Relaxed structures: Pm-3m RbCaF3(100) on P42/mnm NiF2(110)

2 cells of RbCaF3(100) on 2 of NiF2(110), with [01-1] along [001]; the film is strained by +4.1% and −2.5% in the plane and +0.0% along its normal. The learned potential PET-MAD placed the film on the substrate, for up to three pairs of terminations. DFT then relaxed up to 6 Å on each side of the interface, with the rest of the substrate held and the rest of the film rigid, and the same atoms of each slab alone.

The interface (10 Ca, 78 F, 24 Ni and 10 Rb atoms), relaxed in r2SCAN+rVV10:
122
Lattice="6.1155 0 0 0 6.5315 0 0 0 53.76" pbc="T T F"
F -0.001 0.001 6.77
F 3.057 0.001 6.77
Ni 1.528 -0.001 7.909
Ni 4.586 -0.001 7.909
F 1.528 2.036 7.955
F 4.586 2.036 7.955
F 1.528 4.495 7.951
F 4.586 4.495 7.951
Ni 0 3.266 8.162
Ni 3.057 3.266 8.162
F 0.001 6.53 9.312
F 3.058 6.53 9.312
F 0 3.268 10.067
F 3.057 3.268 10.067
F 1.53 1.293 11.313
F 4.588 1.293 11.313
F 1.53 5.236 11.319
F 4.588 5.236 11.319
Ni 0.001 6.53 11.283
Ni 3.058 6.53 11.283
Ni 1.529 3.265 11.358
Ni 4.587 3.265 11.358
F 0 3.266 12.602
F 3.058 3.266 12.602
F 0 0 13.291
F 3.058 0 13.291
Ni 1.529 0 14.58
Ni 4.587 0 14.58
F 1.529 1.977 14.58
F 4.587 1.977 14.58
Ni 0 3.266 14.58
Ni 3.058 3.266 14.58
F 1.529 4.554 14.58
F 4.587 4.554 14.58
F 0 0 15.868
F 3.058 0 15.868
F 0 3.266 16.557
F 3.058 3.266 16.557
Ni 0 0 17.845
Ni 3.058 0 17.845
F 1.529 1.288 17.845
F 4.587 1.288 17.845
Ni 1.529 3.266 17.845
Ni 4.587 3.266 17.845
F 1.529 5.243 17.845
F 4.587 5.243 17.845
F 0 3.266 19.134
F 3.058 3.266 19.134
F 0 0 19.823
F 3.058 0 19.823
Ni 4.585 0.002 21.136
F 1.529 1.972 21.098
F 4.59 1.975 21.101
Ni 0.002 3.267 21.077
Ni 3.06 3.264 21.077
F 1.532 4.557 21.094
F 4.587 4.559 21.097
Ni 1.527 6.529 21.136
F 3.054 0.005 22.45
F 6.111 6.523 22.45
F 0.012 3.275 23.022
F 3.07 3.262 23.021
Ni 4.604 3.215 24.279
Ni 1.546 3.317 24.279
F 4.574 1.26 24.358
F 1.516 5.272 24.363
Ni 3.026 0.022 24.482
F 1.489 1.322 24.51
F 4.546 5.21 24.515
Ni 6.084 6.511 24.482
F 0.028 3.264 25.543
F 3.086 3.265 25.544
F 2.933 0.026 26.46
F 5.989 6.512 26.459
Ca 1.185 1.859 27.146
Ca 4.243 4.675 27.146
F 5.692 3.2 28
F 2.634 3.334 28
F 1.18 1.18 29.235
F 4.238 5.353 29.235
Rb 4.161 1.553 29.477
Rb 1.103 4.98 29.479
F 2.655 0 31.464
F 5.712 0 31.464
Ca 1.126 1.633 31.464
F 2.655 3.266 31.464
F 5.712 3.266 31.464
Ca 4.184 4.899 31.464
F 1.126 1.633 33.683
Rb 4.184 1.633 33.683
Rb 1.126 4.899 33.683
F 4.184 4.899 33.683
F 2.655 0 35.902
F 5.712 0 35.902
Ca 1.126 1.633 35.902
F 2.655 3.266 35.902
F 5.712 3.266 35.902
Ca 4.184 4.899 35.902
F 1.126 1.633 38.121
Rb 4.184 1.633 38.121
Rb 1.126 4.899 38.121
F 4.184 4.899 38.121
F 2.655 0 40.34
F 5.712 0 40.34
Ca 1.126 1.633 40.34
F 2.655 3.266 40.34
F 5.712 3.266 40.34
Ca 4.184 4.899 40.34
Rb 4.182 1.63 42.519
Rb 1.124 4.895 42.519
F 1.131 1.636 42.55
F 4.189 4.902 42.55
F 5.713 0.001 44.74
F 2.655 3.267 44.74
F 5.709 3.263 44.742
F 2.651 6.528 44.742
Ca 1.125 1.632 44.778
Ca 4.183 4.897 44.778
Rb 4.189 1.635 46.745
Rb 1.131 4.9 46.745
F 1.133 1.64 46.974
F 4.191 4.905 46.974

The strained slab of Pm-3m RbCaF3(100) alone (10 Ca, 30 F and 10 Rb atoms), relaxed in r2SCAN+rVV10:
50
Lattice="6.1155 0 0 0 6.5315 0 0 0 33.6" pbc="T T F"
Ca 1.121 1.631 6.87
F 2.651 3.262 6.875
F 5.708 3.264 6.883
Ca 4.178 4.897 6.87
F 2.649 6.529 6.879
F 5.707 6.53 6.892
F 1.128 1.631 9.024
Rb 4.175 1.64 8.995
Rb 1.123 4.904 8.998
F 4.169 4.888 9.024
Ca 1.117 1.63 11.239
F 2.646 3.263 11.239
F 5.704 3.263 11.239
Ca 4.175 4.896 11.239
F 2.646 6.528 11.239
F 5.704 6.528 11.239
F 1.117 1.63 13.458
Rb 4.175 1.63 13.458
Rb 1.117 4.896 13.458
F 4.175 4.896 13.458
Ca 1.117 1.63 15.677
F 2.646 3.263 15.677
F 5.704 3.263 15.677
Ca 4.175 4.896 15.677
F 2.646 6.528 15.677
F 5.704 6.528 15.677
F 1.117 1.63 17.896
Rb 4.175 1.63 17.896
Rb 1.117 4.896 17.896
F 4.175 4.896 17.896
Ca 1.117 1.63 20.116
F 2.646 3.263 20.116
F 5.704 3.263 20.116
Ca 4.175 4.896 20.116
F 2.646 6.528 20.116
F 5.704 6.528 20.116
F 1.123 1.633 22.326
Rb 4.173 1.626 22.294
Rb 1.115 4.892 22.294
F 4.18 4.899 22.326
F 2.647 3.263 24.516
F 5.7 3.259 24.518
F 2.643 6.525 24.518
F 5.705 6.529 24.516
Ca 1.116 1.628 24.553
Ca 4.174 4.894 24.553
Rb 4.18 1.631 26.521
Rb 1.122 4.897 26.521
F 1.125 1.636 26.75
F 4.182 4.902 26.75

The interface (10 Ca, 78 F, 24 Ni and 10 Rb atoms), relaxed in r2SCAN+rVV10:
122
Lattice="6.1155 0 0 0 6.5315 0 0 0 53.76" pbc="T T F"
F -0.001 0.001 6.745
F 3.057 0.001 6.745
Ni 1.528 -0.001 7.884
Ni 4.586 -0.001 7.884
F 1.528 2.036 7.93
F 4.586 2.036 7.93
F 1.528 4.495 7.926
F 4.586 4.495 7.926
Ni 0 3.266 8.137
Ni 3.057 3.266 8.137
F 0.001 6.53 9.287
F 3.058 6.53 9.287
F 0 3.268 10.042
F 3.057 3.268 10.042
F 1.53 1.293 11.288
F 4.588 1.293 11.288
Ni 1.529 3.265 11.333
Ni 4.587 3.265 11.333
F 1.53 5.236 11.294
F 4.588 5.236 11.294
Ni 0.001 6.53 11.258
Ni 3.058 6.53 11.258
F 0 3.266 12.577
F 3.058 3.266 12.577
F 0 0 13.266
F 3.058 0 13.266
Ni 1.529 0 14.555
Ni 4.587 0 14.555
F 1.529 1.977 14.555
F 4.587 1.977 14.555
Ni 0 3.266 14.555
Ni 3.058 3.266 14.555
F 1.529 4.554 14.555
F 4.587 4.554 14.555
F 0 0 15.843
F 3.058 0 15.843
F 0 3.266 16.532
F 3.058 3.266 16.532
Ni 0 0 17.82
Ni 3.058 0 17.82
F 1.529 1.288 17.82
F 4.587 1.288 17.82
Ni 1.529 3.266 17.82
Ni 4.587 3.266 17.82
F 1.529 5.243 17.82
F 4.587 5.243 17.82
F 0 3.266 19.108
F 3.058 3.266 19.108
F 0 0 19.798
F 3.058 0 19.798
Ni 4.586 0.001 21.086
F 1.533 1.969 21.089
F 4.586 1.972 21.087
Ni 0.002 3.262 21.096
Ni 3.06 3.267 21.096
F 1.528 4.556 21.083
F 4.591 4.559 21.088
Ni 1.527 6.527 21.085
F 6.113 0.003 22.397
F 3.054 6.518 22.393
F 0.011 3.253 23.066
F 3.066 3.281 23.066
F 4.549 1.233 24.313
F 1.492 5.289 24.331
Ni 6.091 0.025 24.367
Ni 4.602 3.225 24.397
Ni 1.545 3.295 24.401
Ni 3.036 6.496 24.358
F 1.531 1.248 24.491
F 4.587 5.272 24.497
F 3.083 3.236 25.613
F 0.023 3.265 25.612
F 4.979 0.975 27.103
F 1.901 5.479 27.124
Rb 1.716 1.6 27.476
Rb 4.772 4.861 27.483
F 0.23 3.236 29.216
F 3.287 3.208 29.215
Ca 4.831 1.548 29.29
Ca 1.771 4.9 29.295
F 0.229 6.472 29.606
F 3.29 6.507 29.599
F 4.841 1.772 31.51
F 1.785 4.67 31.513
Rb 1.774 1.652 31.581
Rb 4.832 4.802 31.588
Ca 4.835 1.59 33.718
F 0.248 3.223 33.718
F 3.306 3.223 33.718
Ca 1.777 4.856 33.718
F 0.248 6.489 33.718
F 3.306 6.489 33.718
Rb 1.777 1.59 35.937
F 4.835 1.59 35.937
F 1.777 4.856 35.937
Rb 4.835 4.856 35.937
Ca 4.835 1.59 38.156
F 0.248 3.223 38.156
F 3.306 3.223 38.156
Ca 1.777 4.856 38.156
F 0.248 6.489 38.156
F 3.306 6.489 38.156
Rb 1.777 1.59 40.375
F 4.835 1.59 40.375
F 1.777 4.856 40.375
Rb 4.835 4.856 40.375
Ca 4.835 1.59 42.594
F 0.248 3.223 42.594
F 3.306 3.223 42.594
Ca 1.777 4.856 42.594
F 0.248 6.489 42.594
F 3.306 6.489 42.594
Rb 1.779 1.591 44.836
F 4.84 1.591 44.814
F 1.782 4.856 44.814
Rb 4.837 4.857 44.836
Ca 4.836 1.589 46.967
F 0.248 3.224 46.971
F 3.303 3.219 46.978
Ca 1.778 4.855 46.967
F 0.245 6.485 46.978
F 3.305 6.49 46.971

The strained slab of Pm-3m RbCaF3(100) alone (10 Ca, 30 F and 10 Rb atoms), relaxed in r2SCAN+rVV10:
50
Lattice="6.1155 0 0 0 6.5315 0 0 0 33.6" pbc="T T F"
F 4.804 1.276 6.878
F 1.804 5.156 6.878
Rb 1.791 1.424 7.083
Rb 4.825 5.006 7.082
F 0.277 3.189 8.933
Ca 4.835 1.584 9.049
F 3.333 3.241 8.961
Ca 1.777 4.848 9.049
F 0.221 6.455 9.218
F 3.28 6.506 9.244
Rb 1.776 1.636 11.305
F 4.846 1.73 11.271
F 1.768 4.694 11.271
Rb 4.831 4.817 11.308
Ca 4.834 1.584 13.477
F 0.247 3.217 13.477
F 3.305 3.217 13.477
Ca 1.776 4.85 13.477
F 0.247 6.483 13.477
F 3.305 6.483 13.477
Rb 1.776 1.584 15.696
F 4.834 1.584 15.696
F 1.776 4.85 15.696
Rb 4.834 4.85 15.696
Ca 4.834 1.584 17.915
F 0.247 3.217 17.915
F 3.305 3.217 17.915
Ca 1.776 4.85 17.915
F 0.247 6.483 17.915
F 3.305 6.483 17.915
Rb 1.776 1.584 20.134
F 4.834 1.584 20.134
F 1.776 4.85 20.134
Rb 4.834 4.85 20.134
Ca 4.834 1.584 22.353
F 0.247 3.217 22.353
F 3.305 3.217 22.353
Ca 1.776 4.85 22.353
F 0.247 6.483 22.353
F 3.305 6.483 22.353
Rb 1.778 1.585 24.595
F 4.838 1.585 24.573
F 1.781 4.851 24.573
Rb 4.835 4.851 24.595
Ca 4.834 1.584 26.727
F 0.246 3.219 26.73
F 3.301 3.213 26.737
Ca 1.777 4.849 26.727
F 0.243 6.479 26.737
F 3.304 6.484 26.73
